Relaxed structures from a DFT study of the etch step (*O)3SiF + COF2(g) → (*O)2SiF2 + *OCOF (COF2 breaking the Si-O back bond) on α-cristobalite SiO2(101) with 4.9 single silanols per nm²

They can include metastable forms, forms that only their symmetry keeps from distorting, and reference structures, such as a clean host or a free molecule. Many lattices were held, and may come from another functional. Learned potentials proposed many of the starting structures, and made any amorphous part.

A slab (1 C, 3 F, 15 H, 64 O and 32 Si atoms), relaxed in r2SCAN+rVV10 with the first 40 atoms held:
115
Lattice="12.8567 0 0 -2.0524 12.6918 0 0 0 25" pbc="T T F"
H 7.08 2.814 6
H 3.353 5.987 6
H -0.375 9.16 6
H 8.755 12.333 6
H 1.73 0.184 6.474
H 10.859 3.357 6.474
H 7.132 6.53 6.474
H 3.405 9.703 6.474
O 5.86 1.102 7.332
O 2.133 4.275 7.332
O 11.262 7.448 7.332
O 7.535 10.621 7.332
Si 6.589 2.542 7.355
Si 2.862 5.715 7.355
Si -0.866 8.888 7.355
Si 8.264 12.061 7.355
Si 2.254 0.295 7.843
O 9.267 0.518 7.774
Si 11.383 3.467 7.843
O 5.539 3.691 7.774
Si 7.656 6.64 7.843
O 1.812 6.864 7.774
Si 3.929 9.813 7.843
O 10.941 10.037 7.774
O 0 2.816 7.898
O 9.129 5.989 7.898
O 5.402 9.162 7.898
O 1.675 12.335 7.898
Si 5.232 0.017 8.345
O 2.383 1.84 8.29
Si 1.505 3.19 8.345
O 11.512 5.013 8.29
Si 10.634 6.363 8.345
O 7.785 8.186 8.29
Si 6.907 9.536 8.345
O 4.058 11.358 8.29
O 7.806 2.577 8.414
O 4.078 5.75 8.414
O 0.351 8.923 8.414
O 9.481 12.096 8.414
Si 9.107 1.723 8.849
Si 5.373 4.891 8.85
O 10.41 2.676 8.867
O 6.68 5.842 8.867
Si 1.651 8.066 8.853
O 2.954 9.023 8.866
Si 10.777 11.238 8.852
O -0.772 12.188 8.867
O 5.276 0.64 9.832
O 1.534 3.836 9.822
O 10.688 6.99 9.829
O 6.918 10.163 9.835
O 5.136 4.295 10.331
O 10.546 10.673 10.348
O 8.926 1.163 10.357
O 1.464 7.502 10.353
O 0.146 2.127 11.234
O 9.19 5.359 11.231
Si 4.618 0.39 11.277
Si 0.892 3.567 11.273
Si 10.034 6.743 11.28
O 5.523 8.495 11.309
Si 6.305 9.909 11.305
O 1.776 11.671 11.261
O 3.598 1.591 11.61
O -0.151 4.743 11.631
O 9.034 7.967 11.603
O 5.298 11.127 11.667
Si 5.669 4.48 11.848
Si 9.439 1.394 11.875
Si 1.958 7.68 11.887
Si 11.076 10.847 11.868
O 7.141 3.827 11.984
O -0.308 10.201 12.001
O 10.9 0.761 12.11
O 3.43 7.058 12.089
O 5.811 6.04 12.23
O 9.541 2.952 12.282
Si 8.648 4.303 12.328
O 2.067 9.242 12.31
Si 1.213 10.608 12.345
O -1.642 12.405 12.278
O 5.784 0.407 12.404
Si 12.454 1.106 12.373
O 2.067 3.593 12.385
O 11.18 6.711 12.415
Si 4.973 7.414 12.398
O 7.488 9.944 12.404
Si 5.086 12.299 12.748
O 8.388 0.627 12.849
Si 3.372 2.718 12.756
O 4.657 3.696 12.842
Si -0.337 5.871 12.79
O 0.908 6.903 12.83
Si 8.797 9.065 12.769
O 10.065 10.068 12.86
O -0.222 1.801 13.835
O 8.775 5.046 13.769
O 1.364 11.358 13.79
O 5.116 8.003 13.898
H 0.683 1.851 14.176
O 3.027 1.986 14.17
O -0.467 5.189 14.248
H 6.006 8.172 14.232
O 8.469 8.323 14.177
F 4.919 11.674 14.187
H 3.36 1.087 14.284
H -0.687 4.252 14.285
H 8.782 7.415 14.274
H 8.816 4.455 14.534
H 1.502 10.805 14.564
F 6.954 1.879 15.137
O 8.973 2.743 15.443
C 8.211 1.843 15.513
F 8.473 0.664 16.005

A slab (1 C, 3 F, 15 H, 64 O and 32 Si atoms), relaxed in r2SCAN+rVV10 with the first 40 atoms held:
115
Lattice="12.8567 0 0 -2.0524 12.6918 0 0 0 25" pbc="T T F"
H 7.08 2.814 6
H 3.353 5.987 6
H -0.375 9.16 6
H 8.755 12.333 6
H 1.73 0.184 6.474
H 10.859 3.357 6.474
H 7.132 6.53 6.474
H 3.405 9.703 6.474
O 5.86 1.102 7.332
O 2.133 4.275 7.332
O 11.262 7.448 7.332
O 7.535 10.621 7.332
Si 6.589 2.542 7.355
Si 2.862 5.715 7.355
Si -0.866 8.888 7.355
Si 8.264 12.061 7.355
Si 2.254 0.295 7.843
O 9.267 0.518 7.774
Si 11.383 3.467 7.843
O 5.539 3.691 7.774
Si 7.656 6.64 7.843
O 1.812 6.864 7.774
Si 3.929 9.813 7.843
O 10.941 10.037 7.774
O 0 2.816 7.898
O 9.129 5.989 7.898
O 5.402 9.162 7.898
O 1.675 12.335 7.898
Si 5.232 0.017 8.345
O 2.383 1.84 8.29
Si 1.505 3.19 8.345
O 11.512 5.013 8.29
Si 10.634 6.363 8.345
O 7.785 8.186 8.29
Si 6.907 9.536 8.345
O 4.058 11.358 8.29
O 7.806 2.577 8.414
O 4.078 5.75 8.414
O 0.351 8.923 8.414
O 9.481 12.096 8.414
Si 9.101 1.718 8.835
Si 10.771 11.237 8.85
O 10.408 2.668 8.866
Si 5.376 4.89 8.852
O 6.68 5.845 8.864
Si 1.652 8.059 8.853
O 2.95 9.025 8.867
O -0.774 12.184 8.866
O 1.569 3.914 9.784
O 10.722 7.022 9.811
O 6.899 10.183 9.836
O 5.271 0.592 9.863
O 8.918 1.127 10.339
O 5.2 4.27 10.334
O 1.499 7.425 10.331
O 10.477 10.69 10.339
O 1.686 11.636 11.228
Si 4.576 0.325 11.296
O 0.501 2.144 11.291
Si 1.07 3.652 11.289
O 9.176 5.535 11.29
Si 10.11 6.847 11.285
O 5.651 8.438 11.317
Si 6.36 9.889 11.328
O 9.184 8.117 11.616
O 11.169 0.804 11.711
Si 9.736 1.512 11.665
O 3.639 1.582 11.652
O -0.057 4.728 11.7
Si 5.818 4.423 11.826
Si 2.035 7.637 11.848
O -0.346 10.051 11.818
Si -1.749 10.839 11.82
O 5.325 11.049 11.796
O 9.846 3.095 11.897
O 7.308 3.793 11.907
O 3.527 7.06 12.045
Si 8.809 4.299 12.245
O 5.914 5.982 12.224
O 2.064 9.211 12.187
O -1.443 12.381 12.196
Si 12.659 1.082 12.278
O 2.315 3.779 12.312
Si 1.128 10.516 12.27
O 11.282 6.751 12.387
Si 5.074 7.356 12.389
O 7.547 9.984 12.411
O 5.678 0.188 12.498
Si 3.491 2.764 12.757
O 4.874 3.598 12.849
Si -0.259 5.9 12.813
O 1.036 6.858 12.845
Si 8.873 9.165 12.805
O 10.111 10.197 12.918
O 8.894 0.906 12.95
Si 4.529 11.665 13.036
F 3.655 10.536 13.713
O 12.528 1.66 13.784
O 9.015 4.755 13.792
O 1.051 11.169 13.761
O 5.222 7.928 13.895
C 9.254 1.135 14.206
O 3.026 2.129 14.178
O 8.521 8.416 14.201
H 0.478 1.889 14.26
O -0.447 5.304 14.302
H 6.113 7.992 14.262
F 5.355 12.133 14.291
H 3.364 1.257 14.406
H 8.893 4.021 14.416
H 1.661 10.794 14.402
H 11.587 4.832 14.47
H 9.107 7.719 14.513
F 9.944 0.114 14.691
O 9.011 2.099 14.862

A slab (1 C, 3 F, 15 H, 64 O and 32 Si atoms), relaxed in r2SCAN+rVV10 with the first 40 atoms held:
115
Lattice="12.8567 0 0 -2.0524 12.6918 0 0 0 25" pbc="T T F"
H 7.08 2.814 6
H 3.353 5.987 6
H -0.375 9.16 6
H 8.755 12.333 6
H 1.73 0.184 6.474
H 10.859 3.357 6.474
H 7.132 6.53 6.474
H 3.405 9.703 6.474
O 5.86 1.102 7.332
O 2.133 4.275 7.332
O 11.262 7.448 7.332
O 7.535 10.621 7.332
Si 6.589 2.542 7.355
Si 2.862 5.715 7.355
Si -0.866 8.888 7.355
Si 8.264 12.061 7.355
Si 2.254 0.295 7.843
O 9.267 0.518 7.774
Si 11.383 3.467 7.843
O 5.539 3.691 7.774
Si 7.656 6.64 7.843
O 1.812 6.864 7.774
Si 3.929 9.813 7.843
O 10.941 10.037 7.774
O 0 2.816 7.898
O 9.129 5.989 7.898
O 5.402 9.162 7.898
O 1.675 12.335 7.898
Si 5.232 0.017 8.345
O 2.383 1.84 8.29
Si 1.505 3.19 8.345
O 11.512 5.013 8.29
Si 10.634 6.363 8.345
O 7.785 8.186 8.29
Si 6.907 9.536 8.345
O 4.058 11.358 8.29
O 7.806 2.577 8.414
O 4.078 5.75 8.414
O 0.351 8.923 8.414
O 9.481 12.096 8.414
Si 9.109 1.723 8.848
O 10.41 2.679 8.865
Si 5.378 4.891 8.854
O 6.68 5.848 8.866
Si 1.65 8.066 8.855
O 2.954 9.019 8.867
Si 10.778 11.238 8.852
O -0.772 12.189 8.867
O 5.262 0.633 9.836
O 1.537 3.836 9.821
O 10.668 7.01 9.82
O 6.9 10.161 9.835
O 8.937 1.155 10.349
O 5.186 4.307 10.35
O 10.543 10.673 10.347
O 1.447 7.503 10.357
O 0.121 2.129 11.218
O 9.167 5.357 11.197
Si 9.978 6.759 11.25
Si 4.59 0.385 11.279
Si 0.872 3.565 11.26
O 5.463 8.524 11.313
Si 6.262 9.933 11.298
O 1.749 11.663 11.263
O 3.573 1.598 11.597
O -0.174 4.749 11.595
O 8.97 7.973 11.581
O 5.262 11.154 11.653
Si 9.429 1.399 11.873
Si 5.659 4.512 11.887
Si 1.911 7.679 11.9
Si 11.055 10.849 11.873
O -0.331 10.211 12.029
O 10.889 0.772 12.136
O 7.138 3.909 12.129
O 3.383 7.059 12.126
O 9.547 2.966 12.239
O 5.766 6.079 12.26
O 2.027 9.234 12.331
O -1.663 12.408 12.282
O 5.747 0.415 12.415
Si 12.445 1.114 12.374
O 2.031 3.597 12.389
Si 8.678 4.322 12.352
O 11.128 6.742 12.387
Si 4.921 7.447 12.403
O 7.441 9.956 12.402
Si 1.192 10.619 12.378
Si 3.344 2.719 12.747
Si -0.41 5.873 12.741
Si 5.064 12.323 12.749
O 8.36 0.647 12.822
O 4.618 3.713 12.836
O 0.858 6.872 12.828
Si 8.75 9.073 12.753
O 10.026 10.063 12.844
O -0.175 1.825 13.823
O 8.901 5.031 13.805
O 1.346 11.342 13.823
O 5.067 8.061 13.904
H 0.733 1.781 14.161
O 2.988 1.984 14.157
H 9.803 4.978 14.156
O -0.756 5.144 14.156
H 8.689 7.404 14.248
H 5.963 8.253 14.213
O 8.414 8.325 14.157
F 4.912 11.676 14.178
H 3.348 1.098 14.296
H -0.424 4.246 14.281
H 1.844 10.855 14.501
F 2.51 7.723 15.156
O 2.949 9.846 15.623
C 3.153 8.692 15.759
F 4.014 8.171 16.594

A slab (1 C, 3 F, 15 H, 64 O and 32 Si atoms), relaxed in r2SCAN+rVV10 with the first 40 atoms held:
115
Lattice="12.8567 0 0 -2.0524 12.6918 0 0 0 25" pbc="T T F"
H 7.08 2.814 6
H 3.353 5.987 6
H -0.375 9.16 6
H 8.755 12.333 6
H 1.73 0.184 6.474
H 10.859 3.357 6.474
H 7.132 6.53 6.474
H 3.405 9.703 6.474
O 5.86 1.102 7.332
O 2.133 4.275 7.332
O 11.262 7.448 7.332
O 7.535 10.621 7.332
Si 6.589 2.542 7.355
Si 2.862 5.715 7.355
Si -0.866 8.888 7.355
Si 8.264 12.061 7.355
Si 2.254 0.295 7.843
O 9.267 0.518 7.774
Si 11.383 3.467 7.843
O 5.539 3.691 7.774
Si 7.656 6.64 7.843
O 1.812 6.864 7.774
Si 3.929 9.813 7.843
O 10.941 10.037 7.774
O 0 2.816 7.898
O 9.129 5.989 7.898
O 5.402 9.162 7.898
O 1.675 12.335 7.898
Si 5.232 0.017 8.345
O 2.383 1.84 8.29
Si 1.505 3.19 8.345
O 11.512 5.013 8.29
Si 10.634 6.363 8.345
O 7.785 8.186 8.29
Si 6.907 9.536 8.345
O 4.058 11.358 8.29
O 7.806 2.577 8.414
O 4.078 5.75 8.414
O 0.351 8.923 8.414
O 9.481 12.096 8.414
Si 9.109 1.723 8.847
O 10.41 2.678 8.865
Si 5.378 4.891 8.855
O 6.68 5.847 8.865
Si 1.65 8.066 8.858
O 2.954 9.021 8.866
Si 10.777 11.237 8.851
O -0.773 12.189 8.867
O 5.267 0.634 9.836
O 1.535 3.834 9.822
O 10.667 7.013 9.818
O 6.902 10.166 9.834
O 8.937 1.153 10.349
O 5.188 4.299 10.347
O 10.534 10.669 10.342
O 1.453 7.51 10.363
O 0.114 2.139 11.229
O 9.173 5.358 11.2
Si 9.979 6.763 11.25
Si 4.585 0.387 11.274
Si 0.872 3.572 11.264
O 5.465 8.518 11.297
Si 6.261 9.926 11.294
O 1.737 11.671 11.251
O 3.574 1.604 11.591
O -0.165 4.763 11.601
O 8.968 7.973 11.584
O 5.258 11.147 11.653
Si 9.432 1.399 11.871
Si 5.662 4.511 11.884
Si 1.919 7.694 11.907
Si 11.049 10.847 11.867
O -0.339 10.202 12.014
O 10.889 0.769 12.14
O 7.14 3.908 12.128
O 3.389 7.075 12.133
O 9.549 2.965 12.237
O 5.769 6.077 12.248
O 2.024 9.252 12.331
O -1.661 12.407 12.268
O 5.74 0.406 12.416
Si 12.446 1.111 12.376
O 2.033 3.6 12.392
Si 8.68 4.322 12.352
O 11.132 6.754 12.385
Si 4.932 7.452 12.409
O 7.438 9.957 12.401
Si 1.178 10.627 12.366
Si 3.347 2.721 12.745
Si -0.404 5.89 12.743
Si 5.063 12.324 12.734
O 8.357 0.646 12.818
O 4.622 3.712 12.836
O 0.864 6.888 12.836
Si 8.747 9.075 12.754
O 10.021 10.068 12.844
O -0.172 1.804 13.833
O 8.908 5.025 13.808
O 1.309 11.387 13.797
O 5.11 8.066 13.896
H 9.815 4.981 14.148
H 0.739 1.769 14.163
O 2.997 1.974 14.151
O -0.766 5.166 14.158
H 6.012 8.198 14.215
O 8.413 8.331 14.161
F 4.918 11.682 14.177
H 3.323 1.07 14.256
H -0.393 4.291 14.317
H 8.701 7.415 14.258
H 1.712 10.897 14.531
O 2.862 9.984 15.654
C 3.805 10.411 16.221
F 4.923 9.772 16.432
F 3.887 11.595 16.779

A slab (1 C, 3 F, 15 H, 64 O and 32 Si atoms), relaxed in r2SCAN+rVV10 with the first 40 atoms held:
115
Lattice="12.8567 0 0 -2.0524 12.6918 0 0 0 25" pbc="T T F"
H 7.08 2.814 6
H 3.353 5.987 6
H -0.375 9.16 6
H 8.755 12.333 6
H 1.73 0.184 6.474
H 10.859 3.357 6.474
H 7.132 6.53 6.474
H 3.405 9.703 6.474
O 5.86 1.102 7.332
O 2.133 4.275 7.332
O 11.262 7.448 7.332
O 7.535 10.621 7.332
Si 6.589 2.542 7.355
Si 2.862 5.715 7.355
Si -0.866 8.888 7.355
Si 8.264 12.061 7.355
Si 2.254 0.295 7.843
O 9.267 0.518 7.774
Si 11.383 3.467 7.843
O 5.539 3.691 7.774
Si 7.656 6.64 7.843
O 1.812 6.864 7.774
Si 3.929 9.813 7.843
O 10.941 10.037 7.774
O 0 2.816 7.898
O 9.129 5.989 7.898
O 5.402 9.162 7.898
O 1.675 12.335 7.898
Si 5.232 0.017 8.345
O 2.383 1.84 8.29
Si 1.505 3.19 8.345
O 11.512 5.013 8.29
Si 10.634 6.363 8.345
O 7.785 8.186 8.29
Si 6.907 9.536 8.345
O 4.058 11.358 8.29
O 7.806 2.577 8.414
O 4.078 5.75 8.414
O 0.351 8.923 8.414
O 9.481 12.096 8.414
Si 9.11 1.723 8.848
O 10.41 2.679 8.865
Si 5.378 4.892 8.853
O 6.68 5.849 8.864
Si 1.649 8.064 8.853
O 2.952 9.021 8.867
Si 10.777 11.237 8.85
O -0.772 12.188 8.868
O 5.236 0.632 9.841
O 1.536 3.843 9.816
O 10.675 7.019 9.815
O 6.905 10.168 9.834
O 5.2 4.301 10.347
O 1.447 7.482 10.347
O 10.537 10.66 10.338
O 8.95 1.154 10.353
O 0.146 2.13 11.227
O 9.196 5.356 11.193
Si 9.994 6.765 11.248
Si 4.592 0.418 11.305
Si 0.88 3.574 11.259
O 5.462 8.538 11.305
Si 6.273 9.936 11.299
O 1.751 11.695 11.327
O 3.592 1.636 11.648
O -0.176 4.751 11.594
O 8.978 7.97 11.583
O 5.281 11.163 11.663
Si 9.461 1.401 11.872
Si 5.691 4.529 11.876
Si 1.932 7.662 11.882
Si 11.065 10.833 11.859
O -0.327 10.173 11.997
O 10.919 0.771 12.137
O 7.164 3.913 12.119
O 3.404 7.043 12.094
O 9.576 2.968 12.234
O 5.81 6.099 12.222
Si 8.705 4.323 12.347
O 2.04 9.222 12.292
O -1.636 12.391 12.257
O 5.781 0.448 12.407
Si 12.48 1.1 12.375
O 2.042 3.633 12.379
O 11.148 6.758 12.382
Si 4.936 7.448 12.395
O 7.453 9.953 12.403
Si 1.189 10.592 12.37
Si -0.397 5.881 12.736
Si 5.087 12.346 12.738
O 8.396 0.65 12.83
Si 3.36 2.783 12.777
O 4.649 3.758 12.844
O 0.883 6.865 12.828
Si 8.761 9.07 12.756
O 10.038 10.062 12.844
O -0.125 1.783 13.833
O 8.93 5.029 13.802
O 1.33 11.278 13.837
O 5.063 8.042 13.895
H 9.837 4.984 14.143
H 0.789 1.751 14.158
O 2.975 2.137 14.212
O -0.76 5.164 14.155
H 8.693 7.395 14.239
H 5.949 8.219 14.234
O 8.444 8.325 14.164
F 4.919 11.713 14.184
H -0.37 4.298 14.326
H 1.334 10.705 14.607
H 3.639 1.614 14.685
O 5.164 0.989 15.639
C 5.61 0.046 16.188
F 2.967 11.573 16.322
F 4.707 12.69 16.807

A slab (1 C, 3 F, 15 H, 64 O and 32 Si atoms), relaxed in r2SCAN+rVV10 with the first 40 atoms held:
115
Lattice="12.8567 0 0 -2.0524 12.6918 0 0 0 25" pbc="T T F"
H 7.08 2.814 6
H 3.353 5.987 6
H -0.375 9.16 6
H 8.755 12.333 6
H 1.73 0.184 6.474
H 10.859 3.357 6.474
H 7.132 6.53 6.474
H 3.405 9.703 6.474
O 5.86 1.102 7.332
O 2.133 4.275 7.332
O 11.262 7.448 7.332
O 7.535 10.621 7.332
Si 6.589 2.542 7.355
Si 2.862 5.715 7.355
Si -0.866 8.888 7.355
Si 8.264 12.061 7.355
Si 2.254 0.295 7.843
O 9.267 0.518 7.774
Si 11.383 3.467 7.843
O 5.539 3.691 7.774
Si 7.656 6.64 7.843
O 1.812 6.864 7.774
Si 3.929 9.813 7.843
O 10.941 10.037 7.774
O 0 2.816 7.898
O 9.129 5.989 7.898
O 5.402 9.162 7.898
O 1.675 12.335 7.898
Si 5.232 0.017 8.345
O 2.383 1.84 8.29
Si 1.505 3.19 8.345
O 11.512 5.013 8.29
Si 10.634 6.363 8.345
O 7.785 8.186 8.29
Si 6.907 9.536 8.345
O 4.058 11.358 8.29
O 7.806 2.577 8.414
O 4.078 5.75 8.414
O 0.351 8.923 8.414
O 9.481 12.096 8.414
Si 9.108 1.723 8.85
Si 5.373 4.89 8.85
O 10.41 2.676 8.867
O 6.68 5.842 8.867
Si 1.651 8.066 8.853
O 2.954 9.023 8.866
Si 10.777 11.237 8.852
O -0.772 12.188 8.867
O 5.278 0.64 9.832
O 1.536 3.836 9.821
O 10.692 6.992 9.828
O 6.916 10.162 9.836
O 5.136 4.293 10.33
O 10.546 10.673 10.348
O 8.927 1.167 10.359
O 1.464 7.502 10.354
O 0.155 2.123 11.235
O 9.196 5.355 11.22
Si 4.621 0.389 11.278
Si 0.898 3.565 11.274
Si 10.037 6.74 11.276
O 5.523 8.495 11.311
Si 6.307 9.908 11.307
O 1.78 11.668 11.262
O 3.599 1.588 11.612
O -0.148 4.738 11.633
O 9.034 7.961 11.6
O 5.302 11.126 11.675
Si 5.671 4.478 11.846
Si 9.443 1.397 11.877
Si 1.958 7.679 11.887
Si 11.077 10.843 11.868
O 7.144 3.828 11.978
O -0.306 10.199 11.998
O 10.905 0.766 12.108
O 3.431 7.056 12.09
O 5.811 6.038 12.227
O 9.542 2.955 12.29
Si 8.649 4.307 12.322
O 2.068 9.24 12.313
Si 1.215 10.606 12.346
O -1.642 12.4 12.282
O 5.788 0.407 12.404
Si 12.459 1.104 12.374
O 2.073 3.594 12.384
O 11.181 6.707 12.413
Si 4.973 7.413 12.398
O 7.492 9.939 12.404
O 8.393 0.629 12.85
Si 3.376 2.715 12.756
O 4.663 3.692 12.842
Si -0.336 5.868 12.79
O 0.908 6.901 12.83
Si 8.799 9.057 12.769
Si 5.091 12.302 12.752
O 10.069 10.059 12.859
O -0.216 1.799 13.836
O 8.771 5.064 13.757
O 1.362 11.357 13.79
O 5.117 7.998 13.899
H 0.689 1.844 14.177
O 3.03 1.985 14.171
O -0.469 5.186 14.248
H 6.008 8.166 14.233
O 8.473 8.31 14.173
F 4.922 11.685 14.194
H 3.363 1.086 14.285
H -0.667 4.244 14.284
H 8.77 7.394 14.258
H 8.821 4.481 14.528
H 1.506 10.805 14.563
F 6.921 2.014 15.035
C 8.139 1.945 15.521
O 8.939 2.813 15.489
F 8.309 0.775 16.07

A slab (1 C, 3 F, 15 H, 64 O and 32 Si atoms), relaxed in r2SCAN+rVV10 with the first 40 atoms held:
115
Lattice="12.8567 0 0 -2.0524 12.6918 0 0 0 25" pbc="T T F"
H 7.08 2.814 6
H 3.353 5.987 6
H -0.375 9.16 6
H 8.755 12.333 6
H 1.73 0.184 6.474
H 10.859 3.357 6.474
H 7.132 6.53 6.474
H 3.405 9.703 6.474
O 5.86 1.102 7.332
O 2.133 4.275 7.332
O 11.262 7.448 7.332
O 7.535 10.621 7.332
Si 6.589 2.542 7.355
Si 2.862 5.715 7.355
Si -0.866 8.888 7.355
Si 8.264 12.061 7.355
Si 2.254 0.295 7.843
O 9.267 0.518 7.774
Si 11.383 3.467 7.843
O 5.539 3.691 7.774
Si 7.656 6.64 7.843
O 1.812 6.864 7.774
Si 3.929 9.813 7.843
O 10.941 10.037 7.774
O 0 2.816 7.898
O 9.129 5.989 7.898
O 5.402 9.162 7.898
O 1.675 12.335 7.898
Si 5.232 0.017 8.345
O 2.383 1.84 8.29
Si 1.505 3.19 8.345
O 11.512 5.013 8.29
Si 10.634 6.363 8.345
O 7.785 8.186 8.29
Si 6.907 9.536 8.345
O 4.058 11.358 8.29
O 7.806 2.577 8.414
O 4.078 5.75 8.414
O 0.351 8.923 8.414
O 9.481 12.096 8.414
Si 9.1 1.718 8.838
O 10.411 2.662 8.86
Si 5.378 4.891 8.853
O 6.681 5.847 8.86
Si 1.65 8.06 8.856
O 2.953 9.021 8.868
Si 10.772 11.237 8.851
O -0.772 12.183 8.868
O 1.584 3.865 9.805
O 10.733 7.06 9.794
O 6.905 10.184 9.827
O 5.246 0.583 9.87
O 5.218 4.287 10.343
O 1.474 7.447 10.342
O 10.47 10.701 10.342
O 8.906 1.15 10.352
O 9.109 5.599 11.186
Si 10.068 6.893 11.243
O 5.65 8.359 11.221
Si 4.616 0.323 11.338
O 0.323 2.135 11.261
Si 1.022 3.591 11.286
Si 6.304 9.834 11.279
O 1.757 11.613 11.343
O -0.07 4.724 11.646
O 9.156 8.165 11.585
O 3.641 1.549 11.709
Si 9.646 1.613 11.702
O 5.167 10.912 11.69
O 9.869 3.202 11.78
Si 11.065 10.87 11.836
O 11 0.792 11.923
Si 5.801 4.444 11.85
Si 1.989 7.635 11.87
O -0.375 10.111 11.853
O 7.308 3.857 11.968
O 3.485 7.057 12.05
Si 8.818 4.379 12.193
O -1.549 12.418 12.228
Si 12.544 1.108 12.329
O 5.874 5.992 12.283
O 2.01 9.19 12.269
O 2.221 3.646 12.365
O 11.223 6.748 12.364
Si 5.037 7.369 12.363
O 7.459 9.98 12.395
Si 1.103 10.519 12.358
O 5.795 0.234 12.476
Si 3.492 2.733 12.815
O 4.836 3.622 12.843
Si -0.326 5.876 12.751
O 0.978 6.821 12.842
Si 8.809 9.191 12.784
O 8.577 1.304 12.948
O 10.042 10.226 12.914
Si 4.565 11.64 12.979
O 9.05 4.782 13.747
O -0.208 1.775 13.806
O 5.186 8.055 13.82
F 3.582 10.7 13.788
O 0.913 11.113 13.853
H 9.966 4.799 14.062
F 5.669 11.908 14.064
C 8.88 1.583 14.198
O -0.74 5.208 14.18
H 6.072 8.107 14.201
O 8.452 8.426 14.17
H 11.834 1.7 14.331
O 3.279 2.155 14.307
H 1.691 11.13 14.416
H 2.478 1.651 14.481
H -0.202 4.473 14.495
H 9.042 7.743 14.5
O 9.963 1.707 14.693
F 7.775 1.74 14.903

A slab (1 C, 3 F, 15 H, 64 O and 32 Si atoms), relaxed in r2SCAN+rVV10 with the first 40 atoms held:
115
Lattice="12.8567 0 0 -2.0524 12.6918 0 0 0 25" pbc="T T F"
H 7.08 2.814 6
H 3.353 5.987 6
H -0.375 9.16 6
H 8.755 12.333 6
H 1.73 0.184 6.474
H 10.859 3.357 6.474
H 7.132 6.53 6.474
H 3.405 9.703 6.474
O 5.86 1.102 7.332
O 2.133 4.275 7.332
O 11.262 7.448 7.332
O 7.535 10.621 7.332
Si 6.589 2.542 7.355
Si 2.862 5.715 7.355
Si -0.866 8.888 7.355
Si 8.264 12.061 7.355
Si 2.254 0.295 7.843
O 9.267 0.518 7.774
Si 11.383 3.467 7.843
O 5.539 3.691 7.774
Si 7.656 6.64 7.843
O 1.812 6.864 7.774
Si 3.929 9.813 7.843
O 10.941 10.037 7.774
O 0 2.816 7.898
O 9.129 5.989 7.898
O 5.402 9.162 7.898
O 1.675 12.335 7.898
Si 5.232 0.017 8.345
O 2.383 1.84 8.29
Si 1.505 3.19 8.345
O 11.512 5.013 8.29
Si 10.634 6.363 8.345
O 7.785 8.186 8.29
Si 6.907 9.536 8.345
O 4.058 11.358 8.29
O 7.806 2.577 8.414
O 4.078 5.75 8.414
O 0.351 8.923 8.414
O 9.481 12.096 8.414
Si 9.1 1.718 8.838
O 10.411 2.66 8.858
Si 5.377 4.892 8.852
O 6.68 5.847 8.861
Si 1.647 8.061 8.851
O 2.954 9.018 8.869
Si 10.773 11.238 8.851
O -0.771 12.183 8.866
O 1.597 3.87 9.801
O 10.718 7.055 9.798
O 6.926 10.163 9.836
O 5.255 0.575 9.876
O 5.203 4.298 10.344
O 1.434 7.453 10.333
O 10.489 10.702 10.345
O 8.909 1.147 10.351
O 0.329 2.134 11.237
O 9.101 5.619 11.225
Si 4.616 0.302 11.338
Si 1.03 3.588 11.278
Si 10.074 6.903 11.262
O 5.62 8.379 11.252
Si 6.339 9.826 11.295
O 1.775 11.582 11.318
O -0.06 4.717 11.639
O 9.181 8.186 11.61
O 3.643 1.525 11.717
Si 9.654 1.621 11.695
O 5.238 10.952 11.69
O 9.867 3.211 11.76
Si 5.796 4.441 11.848
Si 11.081 10.88 11.84
O 11.009 0.799 11.915
O 7.3 3.851 11.936
Si 1.969 7.612 11.852
O -0.361 10.111 11.871
O 3.464 7.015 11.976
Si 8.805 4.375 12.199
O -1.526 12.431 12.215
Si 12.554 1.114 12.313
O 5.862 5.99 12.298
Si 5.001 7.347 12.347
O 2.026 9.164 12.281
O 2.226 3.629 12.361
O 11.245 6.74 12.359
O 7.473 9.94 12.429
Si 1.124 10.503 12.352
O 5.773 0.199 12.503
Si 3.494 2.717 12.816
O 4.839 3.606 12.838
Si -0.323 5.856 12.758
O 0.984 6.804 12.847
Si 8.852 9.195 12.835
O 8.587 1.315 12.944
O 10.056 10.265 12.922
Si 4.611 11.648 12.978
O -0.201 1.794 13.786
O 8.975 4.709 13.77
O 5.188 7.958 13.842
F 3.698 10.601 13.771
O 0.984 11.119 13.843
H 9.859 4.906 14.109
H 4.58 8.644 14.134
F 5.672 11.944 14.098
C 8.895 1.595 14.195
O -0.721 5.169 14.177
H 11.843 1.707 14.314
O 3.279 2.146 14.31
O 8.718 8.463 14.263
H -0.249 4.367 14.425
H 1.757 11.116 14.41
H 2.452 1.691 14.498
H 7.869 8.068 14.489
O 9.98 1.688 14.691
F 7.792 1.785 14.895
